Relaxed structures: amorphous Si82Al18 oxynitride with 82% N

A learned potential made each cell by melting and quenching, and DFT then relaxed it at 0 K.

A cell of the glass, with its volume free (Al8N48O10Si35), relaxed in r2SCAN+rVV10:
101
Lattice="10.2553 0 0 0 10.2553 0 0 0 10.2553" pbc="T T T"
N 0.442 3.059 0.41
Si 3.82 8.969 0.519
Si 2.572 4.517 0.596
Al 6.671 10.076 0.667
Si 10.122 4.578 0.821
N 8.938 7.504 0.785
N 3.965 5.51 0.856
Si 8.195 5.968 0.943
N 6.217 1.562 0.99
N 3.112 2.847 0.973
Si 5.5 4.856 1.092
N 6.553 6.171 1.126
N 5.448 8.841 1.118
N 8.492 0.032 1.331
N 1.295 5.369 1.372
Si 1.32 8.988 1.626
Al 1.281 2.049 1.847
O 1.163 0.312 1.852
N 2.889 8.398 1.868
N 8.943 4.855 2.056
Si 6.084 7.519 2.102
Si 8.878 8.603 2.186
N 5.476 3.844 2.47
Si 6.071 2.186 2.568
Si 8.732 0.941 2.809
N 0.337 8.088 2.834
Si 3.8 3.041 2.877
Al 1.209 6.251 3.024
N 7.458 8.045 2.95
N 10.019 2.092 3.109
N 4.962 6.881 3.221
N 4.636 1.602 3.314
O 2.171 2.708 3.286
Si 3.576 7.91 3.405
N 7.481 1.915 3.492
Al 9.395 3.886 3.52
N 9.066 9.787 3.805
O 0.727 4.747 4.004
N 3.648 4.303 4.081
Si 5.151 5.378 4.188
N 2.468 6.894 4.236
O 3.867 9.28 4.216
Si 0.32 9.05 4.406
Al 7.386 9.041 4.51
Si 4.639 0.425 4.584
Si 0.321 1.359 4.615
O 6.819 5.214 4.585
O 6.163 10.193 4.632
N 1.379 0.077 4.722
Si 2.033 3.883 4.709
Si 7.672 2.048 5.266
N 8.696 3.65 5.271
N 1.171 2.572 5.621
Si 3.118 6.33 5.743
N 9.22 1.322 5.79
N 4.792 5.924 5.796
Si 7.862 5.041 5.857
N 0.265 8.206 5.899
N 3.99 1.065 6.068
N 7.658 8.55 6.222
Al 2.238 0.703 6.301
Si 9.844 2.832 6.332
N 9.183 6.017 6.283
N 6.522 2.119 6.378
N 2.069 4.946 6.389
Si 9.043 7.67 6.64
N 3.058 7.652 6.808
Si 5.027 2.059 7.052
Si 1.496 8.245 7.119
Si 5.405 5.09 7.216
N 4.417 3.696 7.252
Al 0.415 5.47 7.267
N 7.122 4.754 7.4
N 1.747 9.794 7.652
Si 2.859 4.007 7.79
N 9.957 3.652 7.872
O 5.624 8.817 7.867
Si 7.267 8.932 7.874
Si 4.359 7.816 7.958
O 0.732 7.054 8.199
N 8.725 8.06 8.324
N 4.92 6.227 8.371
N 2.29 2.474 8.477
Si 8.256 4.072 8.633
N 4.99 1.737 8.844
Si 0.643 2.544 9.062
N 2.507 5.012 9.143
N 0.153 0.945 9.163
N 7.874 2.513 9.227
O 7.372 10.064 9.165
Si 1.456 10.073 9.283
N 3.527 7.904 9.476
Si 3.737 6.208 9.584
Si 9.827 7.747 9.58
Al 8.716 0.918 9.747
Si 3.487 1.802 9.726
Si 6.257 2.422 9.785
N 8.976 5.199 9.789
O 5.951 4.015 10.026
N 3.007 0.193 10.101
N 0.793 8.768 10.221

A cell of the glass, with its volume free (Al8N46O11Si34), relaxed in r2SCAN+rVV10:
99
Lattice="10.1922 0 0 0 10.1922 0 0 0 10.1922" pbc="T T T"
Al 2.018 2.453 0.378
N 7.993 3.321 0.685
N 7.381 6.136 0.652
N 3.318 8.642 0.779
O 6.183 10.086 0.913
N 0.497 7.251 1.291
N 9.61 0.516 1.505
Si 6.997 7.659 1.483
Si 7.585 4.734 1.649
Al 0.293 5.447 1.574
O 4.209 5.484 1.554
Al 4.028 7.305 1.617
Al 1.766 8.569 1.805
N 1.331 2.491 2.135
O 4.74 1.485 2.337
Si 5.592 0.092 2.445
N 8.27 8.403 2.407
N 5.679 7.472 2.462
Si 0.693 0.975 2.641
N 8.904 5.307 2.605
Si 8.606 10.144 2.779
N 6.389 4.53 2.871
N 1.44 5.2 2.917
N 1.877 10.025 2.877
O 2.649 7.448 3
Si 4.759 4.961 3.065
Si 9.016 7.004 3.08
N 7.085 0.575 3.229
Si 1.844 3.652 3.263
N 3.597 3.701 3.303
N 4.607 9.399 3.628
Si 4.263 2.231 3.67
N 9.726 0.806 3.95
Si 1.588 6.563 3.942
Si 5.151 7.78 4.115
N 0.043 7.327 4.236
Si 2.992 9.915 4.199
Al 7.623 4.718 4.313
N 4.472 6.09 4.365
O 7.909 6.623 4.42
Si 7.084 1.616 4.585
O 5.645 2.501 4.63
N 3.242 1.405 4.705
N 8.184 2.923 4.719
O 0.796 3.274 4.742
Si 9.677 2.155 4.997
N 1.883 5.923 5.483
Si 9.095 7.06 5.549
N 2.611 9.008 5.512
N 5.964 7.877 5.644
Si 3.469 5.517 5.741
N 6.923 0.605 5.976
N 3.592 3.829 6.084
Al 0.7 4.699 6.089
N 6.543 4.862 6.083
Al 5.359 3.47 6.196
Si 3.249 2.122 6.271
N 9.25 5.518 6.329
Si 6.911 9.079 6.403
N 8.5 8.417 6.461
O 9.793 1.882 6.609
Si 5.833 6.467 6.705
Si 2.156 9.597 6.962
N 4.161 6.36 7.088
N 2.1 1.238 7.176
N 4.771 1.967 7.236
Si 7.891 4.991 7.257
O 0.585 9.268 7.373
Si 6.09 0.91 7.458
Si 0.781 2.193 7.71
N 1.068 3.881 7.669
Si 9.325 8.862 7.908
N 7.02 6.347 7.968
N 6.217 9.473 7.968
N 3.153 8.913 8.25
N 8.114 3.729 8.405
Si 3.335 7.187 8.395
N 1.755 6.577 8.852
N 9.33 7.448 8.936
Si 1.463 4.866 9.037
N 6.446 1.49 9.095
N 8.644 10.034 9.052
Al 4.489 2.146 9.178
N 0.255 1.992 9.442
Si 7.763 6.908 9.37
Si 6.908 9.945 9.54
Si 6.896 3.12 9.552
O 4.301 6.477 9.61
Si 9.311 3.454 9.712
N 5.347 3.76 9.701
Si 0.614 7.592 9.825
Si 2.823 9.686 9.784
N 3.165 1.169 9.929
N 2.749 4.065 9.87
Si 9.943 0.341 10.044
N 1.05 9.375 9.975
N 0.135 4.704 10.116
Si 4.197 4.907 10.148
O 6.979 8.256 10.059

A cell of the glass, with its volume free (Al8N46O11Si34), relaxed in r2SCAN+rVV10:
99
Lattice="10.2997 0 0 0 10.2997 0 0 0 10.2997" pbc="T T T"
Si 4.093 6.716 0.053
N 7.419 8.215 0.073
N 5.549 2.367 0.215
Si 10.219 0.894 0.448
N 10.169 9.49 0.413
N 0.655 4.038 0.454
N 2.779 5.737 0.522
Si 7.332 2.007 0.603
Si 4.06 3.068 0.623
Si 8.103 6.826 0.735
N 8.06 3.518 0.909
N 5.014 9.733 1.084
N 6.872 6.064 1.749
N 4.431 7.17 1.746
Si 0.297 8.45 1.738
N 9.522 7.025 1.808
N 1.93 7.993 1.779
N 0.522 1.704 1.852
Si 1.308 3.281 1.886
N 7.294 0.954 1.964
N 3.143 3.097 2.035
Si 2.749 6.557 2.066
Si 7.221 4.433 2.184
Al 3.411 9.096 2.202
Si 6.104 10.074 2.318
O 2.614 0.303 2.553
Si 5.888 7.092 2.755
N 6.064 3.367 2.87
N 0.839 4.523 2.951
Si 9.79 5.729 2.955
O 0.161 9.507 3.015
Si 1.108 0.55 3.065
N 6.637 8.688 3.218
Si 6.799 1.881 3.336
N 8.474 4.729 3.312
Al 4.353 2.71 3.397
N 5.314 0.887 3.58
N 2.815 6.071 3.708
N 3.828 8.726 4.099
N 5.412 6.507 4.344
N 8.057 2.116 4.405
Si 1.441 5.278 4.358
N 0.056 6.332 4.435
O 1.049 1.165 4.542
Si 8.359 3.827 4.746
Si 3.811 7.116 4.662
Si 4.574 10.094 4.819
Si 7.222 8.855 4.897
O 3.841 3.116 4.969
O 8.572 9.763 5.309
N 7.801 7.292 5.365
N 6.982 4.435 5.536
O 3.484 0.609 5.631
Si 6.539 6.081 5.564
Si 9.43 6.858 5.747
Si 9.009 1.674 5.77
N 6.003 9.754 5.812
N 9.575 3.322 5.883
N 1.568 4.61 5.889
Al 1.775 0.872 6.146
N 2.989 6.93 6.261
N 0.179 8.167 6.295
Si 3.825 2.831 6.548
Si 1.812 8.083 6.609
Si 9.508 9.532 6.692
N 10.18 0.804 6.791
O 5.305 2.048 6.944
Al 6.77 3.17 6.864
Si 0.191 4.404 7.028
Si 2.659 5.323 6.971
N 9.304 5.723 6.999
O 5.851 6.48 7.029
N 7.73 1.567 7.08
Si 6.277 0.537 7.183
N 4.123 4.453 7.242
N 2.388 2.211 7.261
N 2.226 9.445 7.412
Si 5.435 5.251 8.04
O 8.654 9.202 7.993
N 6.823 4.33 8.244
N 1.507 5.221 8.246
Al 9.279 1.782 8.309
Si 8.346 5.085 8.277
N 9.439 3.66 8.521
N 5.86 10.225 8.698
Si 3.186 9.386 8.751
Si 2.295 1.881 8.901
O 0.691 1.53 9.345
N 4.035 8.083 9.35
N 3.152 0.556 9.537
O 5.117 5.751 9.558
N 2.96 3.266 9.671
Al 8.592 9.436 9.72
Si 1.919 4.677 9.795
N 8.71 5.742 9.834
Al 5.795 8.757 9.824
N 8.569 1.137 9.943
Al 4.89 0.738 10.039
Si 9.357 4.181 10.238
